Relaxed structures: Fd-3m C(110) on Fddd Ag2SeO4(011)

6 cells of C(110) on 1 of Ag2SeO4(011), with [1-1-1] along [100]; the film is strained by −3.4% and −4.9% in the plane and +0.6% along its normal. The learned potential PET-MAD placed the film on the substrate, for up to three pairs of terminations. DFT then relaxed up to 6 Å on each side of the interface, with the rest of the substrate held and the rest of the film rigid, and the same atoms of each slab alone.

The strained slab of Fd-3m C(110) alone (C132H12), relaxed in r2SCAN+rVV10:
144
Lattice="5.9573 0 0 0 8.2914 0 0 0 26.88" pbc="T T F"
C 0.088 0.956 6.722
C 1.487 1.077 6.725
C 2.076 2.337 6.725
C 3.475 2.462 6.724
C 4.061 3.724 6.724
C 5.46 3.845 6.726
C 0.093 5.105 6.725
C 1.492 5.225 6.724
C 2.078 6.486 6.725
C 3.477 6.606 6.724
C 4.061 7.869 6.723
C 5.461 7.986 6.722
C 2.047 0.315 7.856
C 3.507 0.345 7.852
C 4.031 1.695 7.853
C 5.491 1.725 7.851
C 0.061 3.075 7.853
C 1.523 3.109 7.853
C 2.05 4.459 7.854
C 3.51 4.493 7.854
C 4.034 5.843 7.855
C 5.494 5.873 7.854
C 0.059 7.225 7.855
C 1.52 7.256 7.853
C 0.043 1.027 9.147
C 1.533 1.02 9.149
C 2.031 2.407 9.149
C 3.521 2.4 9.146
C 4.015 3.788 9.149
C 5.507 3.782 9.145
C 0.045 5.17 9.149
C 1.536 5.163 9.146
C 3.521 6.546 9.148
C 2.031 6.552 9.148
C 4.014 7.934 9.147
C 5.505 7.931 9.148
C 2.028 0.335 10.414
C 3.519 0.328 10.414
C 4.014 1.716 10.414
C 5.505 1.71 10.414
C 0.042 3.098 10.414
C 1.533 3.092 10.414
C 2.028 4.48 10.414
C 3.519 4.474 10.414
C 4.014 5.862 10.414
C 5.505 5.856 10.414
C 0.042 7.244 10.414
C 1.533 7.238 10.414
C 0.042 1.026 11.68
C 1.533 1.019 11.68
C 2.028 2.407 11.68
C 3.519 2.401 11.68
C 4.014 3.789 11.68
C 5.505 3.783 11.68
C 0.042 5.171 11.68
C 1.533 5.165 11.68
C 3.519 6.547 11.68
C 2.028 6.553 11.68
C 4.014 7.935 11.68
C 5.505 7.929 11.68
C 2.028 0.335 12.945
C 3.519 0.328 12.945
C 4.014 1.716 12.945
C 5.505 1.71 12.945
C 0.042 3.098 12.945
C 1.533 3.092 12.945
C 2.028 4.48 12.945
C 3.519 4.474 12.945
C 4.014 5.862 12.945
C 5.505 5.856 12.945
C 0.042 7.244 12.945
C 1.533 7.238 12.945
C 0.042 1.026 14.21
C 1.533 1.019 14.21
C 2.028 2.407 14.21
C 3.519 2.401 14.21
C 4.014 3.789 14.21
C 5.505 3.783 14.21
C 0.042 5.171 14.21
C 1.533 5.165 14.21
C 3.519 6.547 14.21
C 2.028 6.553 14.21
C 4.014 7.935 14.21
C 5.505 7.929 14.21
C 2.028 0.335 15.475
C 3.519 0.328 15.475
C 4.014 1.716 15.475
C 5.505 1.71 15.475
C 0.042 3.098 15.475
C 1.533 3.092 15.475
C 2.028 4.48 15.475
C 3.519 4.474 15.475
C 4.014 5.862 15.475
C 5.505 5.856 15.475
C 0.042 7.244 15.475
C 1.533 7.238 15.475
C 0.042 1.026 16.738
C 1.534 1.018 16.738
C 2.028 2.407 16.738
C 3.519 2.4 16.738
C 4.014 3.789 16.738
C 5.505 3.782 16.738
C 0.042 5.171 16.738
C 1.534 5.164 16.738
C 3.519 6.546 16.738
C 2.028 6.553 16.738
C 4.014 7.935 16.738
C 5.505 7.928 16.738
C 2.028 0.335 18.001
C 3.519 0.327 18.002
C 4.014 1.716 18.001
C 5.505 1.709 18.002
C 0.043 3.098 18.001
C 1.533 3.091 18.002
C 2.028 4.48 18.001
C 3.519 4.473 18.002
C 4.014 5.862 18.001
C 5.505 5.855 18.002
C 0.043 7.244 18.001
C 1.533 7.237 18.002
C 0.049 1.02 19.252
C 1.527 1.024 19.252
C 2.035 2.402 19.252
C 3.513 2.406 19.252
C 4.02 3.784 19.252
C 5.499 3.788 19.252
C 0.049 5.165 19.252
C 1.527 5.17 19.252
C 2.035 6.547 19.252
C 3.513 6.552 19.252
C 4.02 7.929 19.252
C 5.499 7.934 19.252
H 1.881 0.523 20.148
H 3.867 1.905 20.148
H 5.853 3.287 20.148
H 1.881 4.669 20.148
H 3.867 6.051 20.148
H 5.853 7.433 20.148
H 3.673 0.14 20.151
H 5.659 1.522 20.151
H 1.687 2.904 20.151
H 3.673 4.286 20.151
H 5.659 5.668 20.151
H 1.687 7.05 20.151
